Relaxed structures from a DFT study of these cases:
- a Si dangling bond (backed by two Si and one O) with B in place of the Si near the interface of HfO2/SiO2 on Si(001)
- a Si dangling bond (backed by two Si and one O) near the interface of HfO2/SiO2 on Si(001)

They can include metastable forms and reference structures, such as a clean host or a free molecule. Learned potentials proposed many of the starting structures, and made any amorphous part.

A periodic cell (BH3Hf33O130Si121), relaxed in r2SCAN:
288
Lattice="10.8885 0 0 0 10.8885 0 1.0762 -0.3654 37.9438" pbc="T T T"
O 2.839 2.733 0.141
O 8.301 8.117 0.194
Si 4.021 3.856 0.287
Si 9.449 9.269 0.261
Si 1.577 1.737 0.415
Si 1.988 7.048 0.372
Si 4.086 9.39 0.42
Si 7.186 6.974 0.492
Si 7.496 1.799 0.565
Si 9.165 3.581 0.605
Si 0.225 8.144 1.543
Si 2.807 0.054 1.615
Si 8.467 0.02 1.713
Si 5.658 2.778 1.653
Si 3.01 5.463 1.72
Si 5.615 8.195 1.742
Si 8.289 5.386 1.798
Si 0.084 2.766 1.853
Si 4.251 1.378 2.98
Si 9.765 6.794 3.002
Si 1.51 9.531 3
Si 7.015 9.574 3.049
Si 1.54 4.16 3.075
Si 4.323 6.805 3.13
Si 9.764 1.296 3.195
Si 6.907 4.103 3.16
Si 5.607 0.025 4.39
Si 2.906 2.738 4.382
Si 8.327 2.705 4.444
Si 2.891 8.189 4.391
Si 8.382 8.165 4.374
Si 0.191 5.488 4.451
Si 5.622 5.465 4.537
Si 0.234 10.835 4.496
Si 1.582 1.371 5.795
Si 6.958 1.363 5.789
Si 4.227 4.081 5.809
Si 9.705 4.087 5.787
Si 1.546 6.848 5.793
Si 7.034 6.834 5.811
Si 4.261 9.541 5.772
Si 9.712 9.497 5.802
Si 8.337 -0.007 7.122
Si 5.611 2.729 7.148
Si 11.073 2.72 7.144
Si 2.885 5.47 7.146
Si 5.636 8.186 7.147
Si 2.923 0.016 7.17
Si 8.361 5.445 7.177
Si 11.069 8.161 7.177
Si 9.688 1.35 8.495
Si 4.286 1.38 8.533
Si 1.529 4.114 8.501
Si 6.962 4.081 8.521
Si 4.268 6.806 8.509
Si 9.718 6.802 8.546
Si 1.541 9.533 8.521
Si 7.001 9.543 8.514
Si 2.921 2.784 9.845
Si 5.663 0.021 9.875
Si 11.024 -0.027 9.867
Si 8.318 2.701 9.865
Si 5.606 5.441 9.896
Si 11.068 5.441 9.903
Si 2.921 8.175 9.874
Si 8.341 8.169 9.887
Si 1.534 1.391 11.099
Si 9.656 4.074 11.214
Si 1.555 6.819 11.242
Si 6.968 6.814 11.243
Si 4.327 9.533 11.211
Si 6.993 1.352 11.296
Si 4.248 4.108 11.306
Si 9.681 9.503 11.299
Si 2.932 0.078 12.413
Si 11.05 2.679 12.475
Si 8.319 5.456 12.599
Si 11.073 8.131 12.635
Si 5.655 8.182 12.646
Si 8.297 -0.057 12.697
Si 5.623 2.722 12.653
Si 2.886 5.506 12.667
Si 1.634 9.605 13.767
Si 4.218 1.33 13.937
Si 9.758 1.303 13.916
Si 1.387 4.141 13.861
Si 6.946 4.12 14.019
Si 9.782 6.706 14.033
Si 4.22 6.927 14.06
Si 6.99 9.467 14.171
B 10.6 4.949 14.721
Si 2.559 2.549 15.091
Si 8.662 2.945 15.127
Si 0.53 0.192 15.186
Si 3.259 8.786 15.235
Si 5.071 10.417 15.248
Si 5.817 5.775 15.323
O 9.803 4.125 15.458
Si 8.244 7.807 15.48
O 1.526 1.407 15.647
O 7.042 6.751 15.792
O 3.096 3.31 16.425
O 8.206 2.223 16.514
O 11.179 10.26 16.59
H 5.341 -0.041 16.651
O 5.077 5.429 16.734
O 2.474 8.664 16.705
O 8.895 8.11 16.968
Si 1.279 9.386 17.556
O 6.496 3.594 17.873
O 10.11 5.948 17.914
Si 7.881 2.765 18.004
Si 2.616 3.394 17.966
O 1.1 4.011 18.054
Si 5.32 4.674 18.131
Si 9.799 7.518 18.189
O 11.218 8.286 18.26
O 9.252 3.531 18.456
O 2.691 1.918 18.592
Si 10.539 4.541 18.616
O 3.845 4.22 18.66
O 1.974 10.286 18.707
O 7.476 1.562 18.979
O 5.957 5.6 19.298
Si 2.075 0.782 19.542
O 9.014 7.711 19.628
O 0.573 1.306 19.898
O 6.671 10.118 19.98
O 10.729 4.794 20.193
Si 7.539 0.59 20.258
O 9.132 0.288 20.444
Si 6.399 5.215 20.811
O 2.936 0.601 20.891
Si 10.394 1.063 21.06
O 7.846 4.561 21.076
Si 9.213 8.007 21.216
Hf 6.012 8.834 21.307
O 5.299 4.18 21.444
O 6.392 6.688 21.513
O 10.384 8.974 21.563
O 7.08 1.25 21.651
O 3.268 5.783 21.663
Hf 9.739 4.5 21.814
O 10.041 2.452 21.898
O 4.162 8.258 21.884
O 7.872 8.596 22.039
O 9.34 6.608 22.09
O 1.563 7.721 22.146
O 2.861 3.168 22.172
Si 3.901 4.39 22.196
O 11.037 0.304 22.342
Si 3.027 7.21 22.369
O 5.409 10.301 22.577
Hf 3.154 1.061 22.801
O 11.303 4.841 23.14
Hf 0.699 9.255 23.116
Hf 7.59 6.662 23.332
O 2.588 9.978 23.291
Hf 6.586 0.878 23.54
O 4.911 1.986 23.589
O 1.591 1.841 23.734
O 6.478 5.036 23.822
O 3.848 4.628 23.853
O 8.868 4.887 23.947
Hf 10.438 1.565 23.962
O 8.413 2.006 24.008
O 3.355 7.233 24.045
O 5.89 7.642 24.044
Hf 4.447 9.217 24.124
Hf 1.853 3.855 24.175
Hf 10.433 6.056 24.732
O 11.467 7.853 24.653
O 10.639 10.627 24.736
O 8.734 7.476 24.789
O 6.223 10.174 24.895
Hf 7.511 3.633 25.014
Hf 5.047 5.95 24.987
O 3.718 0.365 25.055
O 11.003 3.101 25.26
O 1.384 5.506 25.465
O 6.588 1.697 25.55
Hf 4.549 2.225 25.727
O 2.722 3.034 25.899
O 5.594 4.037 25.931
Hf 2.16 7.342 26.008
O 3.719 8.798 26.027
O 6.703 6.296 26.328
O 3.762 6.048 26.508
O 8.606 9.791 26.524
O 9.794 6.018 26.608
Hf 6.822 -0.223 26.76
O 1.458 0.798 26.849
Hf 8.301 7.608 26.786
Hf 10.524 10.443 26.789
O 7.999 3.78 26.909
O 1.282 9.141 26.867
Hf 3.022 10.497 26.903
O 9.925 1.476 27.033
Hf 0.94 2.737 27.157
O 4.694 0.908 27.353
O 6.496 8.84 27.561
Hf 6.511 4.936 27.894
O 9.975 7.965 28.022
O 1.945 6.925 28.068
O 7.267 1.153 28.195
O 10.391 3.934 28.204
O 2.242 3.811 28.319
Hf 8.877 2.516 28.38
O 4.906 3.685 28.451
Hf 3.378 5.492 28.492
O 8.026 6.192 28.55
Hf 9.957 5.875 28.751
O 5.223 6.408 28.849
O 2.773 9.741 28.865
O 10.621 10.355 28.873
Hf 0.835 8.532 28.977
Hf 5.597 1.898 29.208
O 0.922 1.888 29.348
O 7.298 3.489 29.406
Hf 5.76 8.35 29.39
O 5.406 10.508 29.665
O 3.724 1.528 29.897
O 11.07 6.957 30.114
Hf 2.353 2.991 30.202
O 9.277 1.9 30.274
O 2.902 5.133 30.379
O 7.373 8.22 30.37
Hf 3.601 10.384 30.522
Hf 10.896 0.51 30.585
O 9.534 4.685 30.742
O 4.399 8.492 30.892
O 0.921 9.382 30.886
O 5.847 2.521 31.242
Hf 7.925 3.264 31.397
O 1.939 0.878 31.605
O 1.051 3.709 31.655
Si 7.705 8.42 31.939
Si 10.572 4.524 31.962
O 3.499 3.401 32.069
O 7.065 4.945 32.077
Hf 11.159 7.889 32.141
O 9.167 7.86 32.198
O 9.877 0.108 32.275
O 2.389 7.233 32.26
O 7.457 9.969 32.31
Si 4.825 2.617 32.516
Hf 2.51 5.205 32.46
O 7.806 1.724 32.627
O 11.23 5.836 32.624
O 3.201 9.856 32.701
O 6.497 7.607 32.76
Si 8.403 0.263 32.92
O 4.251 1.135 32.886
O 4.716 5.962 32.942
Si 2.737 0.494 32.995
Hf 4.048 7.972 32.962
O 9.753 3.612 33.066
Si 6.366 5.954 33.094
O 5.429 3.331 33.853
O 11.181 8.735 33.934
O 1.911 0.793 34.314
O 2.43 5.213 34.421
O 8.254 0.08 34.544
O 7.171 5.848 34.509
Si 9.97 3.453 34.728
O 3.405 7.631 34.818
O 11.494 2.897 35.071
O 9.242 7.477 35.244
O 3.472 2.549 35.332
O 8.773 2.525 35.254
O 9.624 4.926 35.284
Si 1.94 1.968 35.444
Si 5.099 2.807 35.379
Si 2.43 6.466 35.442
Si 10.739 8.149 35.364
O 6.185 1.58 35.52
Si 8.469 6.071 35.475
Si 7.799 1.254 35.557
O 11.81 6.992 35.727
O 5.423 3.809 36.627
O 10.789 9.228 36.609
O 1.843 1.277 36.907
O 2.852 5.894 36.906
O 7.846 6 36.974
O 8.143 0.792 37.057
H 10.724 3.638 37.218
H 5.811 9.599 37.154
O 4.079 7.891 37.886

A periodic cell (BH3Hf33O130Si121, charge +1, net moment 1 μB), relaxed in HSE06:
288
Lattice="10.8885 0 0 0 10.8885 0 1.0762 -0.3654 37.9438" pbc="T T T"
O 2.857 2.722 0.184
O 8.322 8.113 0.241
Si 4.037 3.843 0.307
Si 9.468 9.261 0.284
Si 1.595 1.727 0.437
Si 2.007 7.053 0.385
Si 7.203 6.972 0.517
Si 4.103 9.395 0.46
Si 7.51 1.798 0.592
Si 9.175 3.576 0.647
Si 0.245 8.141 1.572
Si 8.483 0.015 1.734
Si 2.823 0.055 1.655
Si 5.673 2.775 1.686
Si 3.027 5.461 1.733
Si 8.303 5.386 1.833
Si 5.634 8.193 1.773
Si 0.102 2.76 1.878
Si 4.269 1.38 3.016
Si 9.785 6.793 3.035
Si 1.526 9.53 3.033
Si 1.56 4.16 3.095
Si 7.034 9.574 3.076
Si 9.78 1.293 3.218
Si 6.921 4.103 3.192
Si 4.338 6.801 3.152
Si 5.63 0.027 4.42
Si 2.924 2.744 4.41
Si 2.913 8.189 4.418
Si 8.401 8.169 4.403
Si 8.348 2.706 4.471
Si 0.217 5.486 4.479
Si 0.25 10.837 4.526
Si 5.638 5.469 4.566
Si 1.599 1.376 5.822
Si 6.981 1.365 5.821
Si 4.245 4.087 5.838
Si 9.73 4.085 5.816
Si 1.571 6.849 5.823
Si 7.051 6.84 5.84
Si 4.284 9.542 5.802
Si 9.73 9.501 5.832
Si 2.944 0.021 7.194
Si 8.36 -0.002 7.159
Si 0.206 2.718 7.183
Si 5.635 2.739 7.172
Si 2.913 5.477 7.182
Si 8.391 5.457 7.198
Si 5.658 8.192 7.185
Si 11.091 8.167 7.201
Si 9.711 1.345 8.544
Si 1.547 4.126 8.53
Si 6.997 4.093 8.536
Si 1.56 9.54 8.546
Si 4.307 1.39 8.552
Si 4.296 6.812 8.554
Si 9.741 6.817 8.578
Si 7.029 9.546 8.553
Si 5.687 0.037 9.895
Si 11.047 -0.042 9.921
Si 8.342 2.721 9.893
Si 2.943 2.796 9.864
Si 5.671 5.458 9.927
Si 11.085 5.454 9.933
Si 2.926 8.183 9.902
Si 8.377 8.181 9.938
Si 1.554 1.405 11.12
Si 9.674 4.097 11.249
Si 4.343 9.543 11.209
Si 7.018 1.372 11.315
Si 4.301 4.114 11.298
Si 1.56 6.827 11.285
Si 7.035 6.816 11.31
Si 9.71 9.485 11.391
Si 2.954 0.087 12.414
Si 11.068 2.712 12.497
Si 2.957 5.533 12.642
Si 5.678 8.208 12.639
Si 8.333 0 12.734
Si 5.645 2.735 12.672
Si 8.381 5.449 12.705
Si 11.105 8.096 12.764
Si 1.51 4.115 13.776
Si 1.661 9.634 13.787
Si 4.234 1.337 13.934
Si 9.79 1.376 13.97
Si 4.243 6.964 14.046
Si 6.934 4.143 14.06
Si 6.948 9.555 14.145
Si 9.734 6.714 14.239
Si 2.585 2.552 15.082
Si 0.551 0.213 15.202
Si 8.611 2.962 15.199
Si 3.299 8.815 15.225
Si 5.789 5.814 15.345
Si 5.07 10.46 15.265
Si 8.127 7.925 15.441
O 1.534 1.435 15.648
O 9.612 4.187 15.832
O 6.993 6.816 15.826
B 9.922 5.469 15.948
O 3.102 3.304 16.425
O 8.106 2.122 16.509
O 11.221 10.252 16.595
H 5.365 -0.014 16.665
O 5.024 5.46 16.739
O 2.542 8.669 16.703
O 8.848 8.191 16.927
O 10.072 5.849 17.426
Si 1.321 9.351 17.528
O 6.408 3.571 17.789
Si 2.588 3.337 17.949
Si 7.754 2.704 17.974
O 1.033 3.921 18.001
Si 9.793 7.535 18.043
Si 5.252 4.66 18.112
O 11.266 8.144 18.095
O 9.136 3.493 18.422
Si 10.462 4.423 18.501
O 2.65 1.861 18.562
O 3.78 4.2 18.653
O 1.938 10.212 18.741
O 7.326 1.56 18.987
O 5.934 5.544 19.276
Si 2.052 0.733 19.542
O 9.105 7.545 19.509
O 11.442 1.26 19.88
O 6.621 10.085 19.939
O 10.57 4.964 19.985
Si 7.483 0.552 20.232
O 9.091 0.299 20.316
Si 6.37 5.194 20.797
O 2.919 0.586 20.88
Si 10.33 1.049 21.008
O 7.824 4.566 21.068
Si 9.252 7.955 21.112
Hf 5.983 8.815 21.293
O 5.282 4.16 21.431
O 10.421 8.936 21.414
O 6.355 6.673 21.472
O 7.085 1.183 21.646
O 3.258 5.77 21.643
Hf 9.739 4.512 21.74
O 10.019 2.473 21.788
O 4.13 8.25 21.81
O 7.899 8.547 21.89
O 9.363 6.594 22.027
O 1.548 7.696 22.124
O 2.862 3.161 22.167
Si 3.892 4.386 22.191
O 10.886 0.272 22.315
Si 3.018 7.204 22.337
O 5.4 10.277 22.571
Hf 3.144 1.049 22.796
O 11.288 4.81 23.067
Hf 0.672 9.239 23.057
Hf 7.59 6.65 23.267
O 2.551 9.966 23.252
Hf 6.575 0.86 23.539
O 4.901 1.968 23.571
O 1.546 1.823 23.653
O 3.839 4.633 23.835
O 6.481 5.047 23.803
Hf 10.413 1.554 23.94
O 8.867 4.876 23.856
O 8.398 2.006 23.968
O 3.358 7.244 24.007
O 5.89 7.647 23.976
Hf 1.836 3.839 24.143
Hf 4.428 9.215 24.113
O 11.444 7.853 24.604
Hf 10.419 6.048 24.68
O 8.716 7.451 24.733
O 10.637 10.635 24.719
O 6.201 10.175 24.895
O 3.695 0.352 25.017
Hf 7.501 3.633 24.987
Hf 5.049 5.955 24.966
O 11.004 3.091 25.228
O 1.374 5.509 25.39
O 6.584 1.704 25.518
Hf 4.544 2.217 25.703
O 2.708 3.012 25.849
O 5.585 4.036 25.895
Hf 2.143 7.335 25.979
O 3.702 8.791 26.001
O 6.689 6.299 26.304
O 3.745 6.051 26.474
O 8.602 9.784 26.495
O 9.79 6.02 26.557
Hf 6.816 -0.232 26.761
O 1.456 0.791 26.838
Hf 8.302 7.599 26.752
O 1.276 9.136 26.843
Hf 10.521 10.445 26.774
O 7.987 3.779 26.879
Hf 3.011 10.485 26.892
O 9.928 1.479 27.022
Hf 0.934 2.728 27.144
O 4.691 0.897 27.315
O 6.512 8.834 27.556
Hf 6.512 4.938 27.876
O 1.926 6.908 28.03
O 9.977 7.95 27.987
O 7.259 1.162 28.172
O 10.386 3.938 28.176
O 2.25 3.795 28.291
Hf 8.871 2.52 28.367
O 4.917 3.683 28.428
Hf 3.372 5.487 28.469
O 8.032 6.196 28.51
Hf 9.964 5.883 28.722
O 5.216 6.409 28.821
O 2.771 9.733 28.848
O 10.623 10.344 28.851
Hf 0.832 8.53 28.959
Hf 5.598 1.9 29.202
O 0.922 1.891 29.341
O 7.303 3.495 29.393
Hf 5.771 8.348 29.388
O 5.4 10.502 29.63
O 3.73 1.528 29.881
O 11.062 6.961 30.089
O 9.269 1.888 30.247
Hf 2.356 2.994 30.192
O 2.892 5.125 30.35
O 7.376 8.229 30.378
Hf 3.603 10.383 30.509
Hf 10.895 0.505 30.571
O 9.552 4.661 30.752
O 4.414 8.505 30.885
O 0.915 9.378 30.865
O 5.861 2.514 31.237
Hf 7.935 3.267 31.393
O 1.944 0.872 31.594
O 1.076 3.708 31.657
Si 7.723 8.428 31.942
O 3.527 3.417 32.043
Si 10.595 4.516 31.968
O 7.083 4.938 32.101
Hf 11.172 7.89 32.141
O 9.185 7.869 32.186
O 9.89 0.116 32.265
O 2.414 7.236 32.252
O 7.479 9.973 32.321
Si 4.836 2.619 32.51
Hf 2.533 5.212 32.454
O 7.834 1.731 32.621
O 11.258 5.838 32.599
O 3.213 9.863 32.684
O 6.524 7.609 32.765
Si 8.425 0.27 32.925
O 4.248 1.142 32.868
O 4.745 5.978 32.947
Si 2.742 0.496 32.986
Hf 4.068 7.979 32.963
O 9.799 3.616 33.091
Si 6.393 5.961 33.108
O 5.428 3.317 33.858
O 11.185 8.719 33.94
O 1.928 0.799 34.31
O 2.452 5.234 34.413
O 8.28 0.092 34.548
O 7.194 5.859 34.526
Si 10.002 3.453 34.751
O 3.427 7.644 34.815
O 11.522 2.894 35.109
O 8.81 2.518 35.266
O 9.637 4.919 35.309
O 9.266 7.468 35.269
O 3.496 2.528 35.353
Si 5.119 2.792 35.388
Si 2.458 6.479 35.442
Si 10.759 8.143 35.378
O 6.218 1.58 35.519
Si 1.964 1.953 35.462
Si 8.488 6.068 35.498
Si 7.83 1.258 35.569
O 11.84 6.998 35.733
O 5.438 3.781 36.648
O 10.807 9.21 36.633
O 1.877 1.256 36.924
O 2.883 5.919 36.91
O 7.868 6.004 36.998
O 8.161 0.811 37.076
H 5.828 9.61 37.199
H 10.725 3.635 37.259
O 4.094 7.903 37.929

A periodic cell (BH3Hf33O130Si121), relaxed in HSE06:
288
Lattice="10.8885 0 0 0 10.8885 0 1.0762 -0.3654 37.9438" pbc="T T T"
O 2.847 2.712 0.166
O 8.31 8.102 0.22
Si 4.025 3.834 0.299
Si 9.456 9.252 0.273
Si 1.587 1.716 0.428
Si 1.996 7.04 0.377
Si 4.093 9.38 0.438
Si 7.192 6.963 0.504
Si 7.498 1.784 0.583
Si 9.163 3.56 0.63
Si 2.814 0.04 1.632
Si 0.232 8.129 1.552
Si 8.471 0.001 1.72
Si 5.66 2.763 1.668
Si 3.013 5.448 1.721
Si 8.291 5.372 1.809
Si 5.621 8.18 1.753
Si 0.09 2.746 1.862
Si 4.256 1.364 2.991
Si 9.771 6.779 3.006
Si 1.513 9.516 3.007
Si 1.545 4.145 3.076
Si 4.327 6.787 3.133
Si 7.021 9.558 3.055
Si 9.768 1.277 3.198
Si 6.909 4.09 3.167
Si 5.613 0.011 4.391
Si 2.91 2.726 4.383
Si 8.332 2.69 4.44
Si 0.196 5.472 4.45
Si 8.388 8.15 4.374
Si 2.896 8.174 4.389
Si 5.625 5.451 4.54
Si 0.238 10.819 4.499
Si 6.964 1.35 5.785
Si 1.586 1.358 5.791
Si 4.23 4.067 5.808
Si 9.71 4.072 5.782
Si 1.551 6.833 5.787
Si 7.039 6.82 5.808
Si 4.266 9.527 5.768
Si 9.716 9.481 5.8
Si 8.342 -0.019 7.114
Si 5.617 2.715 7.139
Si 11.078 2.707 7.136
Si 2.889 5.457 7.138
Si 5.641 8.173 7.139
Si 2.929 0.003 7.161
Si 8.366 5.43 7.168
Si 11.075 8.146 7.169
Si 9.694 1.337 8.483
Si 4.292 1.367 8.521
Si 1.534 4.102 8.489
Si 6.968 4.068 8.508
Si 4.273 6.794 8.496
Si 9.724 6.788 8.535
Si 1.548 9.519 8.508
Si 7.007 9.531 8.501
Si 11.03 -0.04 9.848
Si 8.324 2.689 9.849
Si 2.927 2.772 9.828
Si 5.67 0.009 9.86
Si 5.611 5.428 9.878
Si 11.075 5.428 9.888
Si 2.929 8.165 9.858
Si 8.347 8.157 9.869
Si 1.54 1.378 11.076
Si 9.661 4.062 11.193
Si 1.562 6.808 11.221
Si 6.971 6.802 11.218
Si 4.335 9.521 11.193
Si 6.999 1.341 11.278
Si 4.254 4.097 11.285
Si 9.687 9.491 11.277
Si 2.94 0.068 12.388
Si 11.056 2.665 12.447
Si 5.629 2.712 12.63
Si 8.325 5.448 12.57
Si 2.895 5.498 12.642
Si 11.08 8.12 12.608
Si 5.663 8.168 12.623
Si 8.304 -0.07 12.672
Si 1.643 9.593 13.736
Si 1.393 4.13 13.823
Si 4.223 1.321 13.91
Si 9.764 1.292 13.888
Si 6.955 4.113 13.987
Si 9.785 6.696 13.999
Si 4.23 6.916 14.037
Si 6.999 9.451 14.141
B 10.605 4.939 14.679
Si 2.561 2.543 15.059
Si 8.67 2.939 15.094
Si 0.54 0.182 15.15
Si 3.271 8.779 15.201
Si 5.082 10.405 15.208
Si 5.832 5.765 15.297
O 9.811 4.119 15.41
Si 8.254 7.797 15.453
O 1.528 1.401 15.599
O 7.052 6.744 15.758
O 3.081 3.304 16.396
O 8.214 2.228 16.484
H 5.356 -0.06 16.611
O 11.199 10.256 16.556
O 5.105 5.41 16.71
O 2.496 8.669 16.674
O 8.908 8.096 16.94
Si 1.298 9.386 17.523
Si 2.615 3.393 17.939
O 6.504 3.573 17.864
O 10.125 5.95 17.906
Si 7.895 2.758 17.977
O 1.107 4.02 18.041
Si 5.332 4.657 18.109
Si 9.816 7.52 18.165
O 11.236 8.284 18.219
O 9.258 3.536 18.421
O 2.676 1.92 18.57
O 3.853 4.207 18.622
Si 10.544 4.54 18.6
O 1.985 10.285 18.677
O 7.509 1.551 18.954
O 5.961 5.578 19.283
Si 2.074 0.778 19.516
O 9.046 7.725 19.607
O 0.568 1.281 19.881
O 6.673 10.12 19.958
Si 7.543 0.587 20.239
O 10.72 4.774 20.177
O 9.13 0.28 20.448
Si 6.393 5.208 20.8
O 2.935 0.611 20.864
Si 10.397 1.053 21.05
O 7.836 4.559 21.08
Si 9.219 7.999 21.2
Hf 6.013 8.828 21.278
O 5.29 4.185 21.437
O 6.383 6.682 21.494
O 7.072 1.249 21.625
O 10.378 8.962 21.586
O 3.265 5.79 21.664
Hf 9.735 4.494 21.802
O 10.048 2.442 21.884
O 4.172 8.259 21.877
O 7.869 8.576 22.006
O 9.336 6.597 22.065
O 1.576 7.734 22.141
O 2.861 3.18 22.171
Si 3.898 4.399 22.194
O 11.044 0.301 22.332
Si 3.035 7.219 22.365
O 5.44 10.279 22.568
Hf 3.142 1.066 22.775
O 11.289 4.831 23.137
Hf 0.71 9.259 23.115
Hf 7.588 6.657 23.313
O 2.605 9.987 23.275
Hf 6.589 0.878 23.516
O 4.899 1.962 23.569
O 1.589 1.85 23.713
O 3.85 4.631 23.847
O 6.481 5.037 23.825
Hf 10.444 1.571 23.946
O 8.865 4.888 23.933
O 8.414 2.009 23.995
O 3.363 7.24 24.038
O 5.894 7.633 24.043
Hf 4.459 9.219 24.116
Hf 1.853 3.859 24.172
O 11.47 7.855 24.648
Hf 10.431 6.059 24.719
O 10.649 10.641 24.73
O 8.732 7.462 24.775
O 6.226 10.185 24.889
Hf 7.51 3.635 25.012
Hf 5.053 5.946 24.989
O 3.717 0.361 25.062
O 11.012 3.092 25.255
O 1.382 5.512 25.446
O 6.584 1.706 25.52
Hf 4.546 2.214 25.705
O 2.721 3.032 25.887
O 5.593 4.035 25.929
Hf 2.164 7.342 26.003
O 3.717 8.801 26.016
O 6.704 6.294 26.331
O 3.76 6.052 26.504
O 8.618 9.788 26.515
O 9.795 6.021 26.597
Hf 6.836 -0.221 26.75
Hf 8.309 7.602 26.777
Hf 10.537 10.452 26.784
O 1.466 0.797 26.856
O 7.992 3.777 26.909
O 1.289 9.143 26.867
Hf 3.029 10.494 26.906
O 9.937 1.479 27.041
Hf 0.943 2.733 27.156
O 4.7 0.92 27.343
O 6.513 8.85 27.562
Hf 6.517 4.939 27.896
O 9.982 7.953 28.016
O 1.947 6.922 28.06
O 7.266 1.162 28.179
O 10.392 3.935 28.2
O 2.247 3.805 28.316
Hf 8.879 2.519 28.38
O 4.915 3.701 28.466
Hf 3.384 5.49 28.489
O 8.034 6.193 28.543
Hf 9.966 5.88 28.741
O 5.222 6.42 28.843
O 2.782 9.736 28.869
O 10.63 10.347 28.864
Hf 0.839 8.531 28.972
Hf 5.6 1.9 29.203
O 0.926 1.889 29.359
O 7.303 3.484 29.41
Hf 5.771 8.359 29.39
O 5.408 10.51 29.652
O 3.732 1.53 29.896
O 11.072 6.956 30.107
Hf 2.359 2.993 30.201
O 9.271 1.886 30.265
O 2.898 5.126 30.372
O 7.378 8.233 30.378
Hf 3.611 10.388 30.524
Hf 10.897 0.503 30.58
O 9.548 4.658 30.765
O 4.421 8.507 30.899
O 0.912 9.375 30.88
O 5.86 2.507 31.247
Hf 7.933 3.257 31.4
O 1.946 0.864 31.604
O 1.073 3.704 31.667
Si 7.721 8.423 31.942
Si 10.592 4.509 31.978
O 3.521 3.408 32.058
O 7.078 4.933 32.096
Hf 11.168 7.881 32.14
O 9.18 7.861 32.19
O 9.887 0.109 32.275
O 2.408 7.231 32.259
O 7.475 9.966 32.326
Si 4.833 2.611 32.515
Hf 2.527 5.205 32.458
O 7.829 1.722 32.633
O 11.252 5.83 32.614
O 3.213 9.856 32.7
O 6.52 7.603 32.763
Si 8.421 0.262 32.928
O 4.248 1.134 32.878
O 4.74 5.971 32.95
Si 2.74 0.488 32.995
Hf 4.064 7.972 32.964
O 9.792 3.605 33.095
Si 6.388 5.955 33.103
O 5.426 3.312 33.86
O 11.182 8.717 33.939
O 1.919 0.79 34.314
O 2.449 5.223 34.418
O 7.19 5.85 34.518
O 8.274 0.079 34.55
Si 9.994 3.443 34.753
O 3.425 7.635 34.82
O 11.515 2.887 35.106
O 3.488 2.521 35.348
O 8.802 2.508 35.27
O 9.63 4.91 35.31
O 9.262 7.458 35.26
Si 5.111 2.785 35.386
Si 2.453 6.471 35.441
Si 10.754 8.137 35.372
O 6.208 1.571 35.518
Si 1.956 1.947 35.46
Si 8.482 6.06 35.491
Si 7.819 1.247 35.567
O 11.835 6.993 35.731
O 5.429 3.778 36.641
O 10.796 9.207 36.623
O 1.866 1.246 36.917
O 2.871 5.901 36.906
O 7.853 5.997 36.985
O 8.148 0.791 37.07
H 10.714 3.611 37.24
H 5.816 9.589 37.172
O 4.083 7.887 37.91
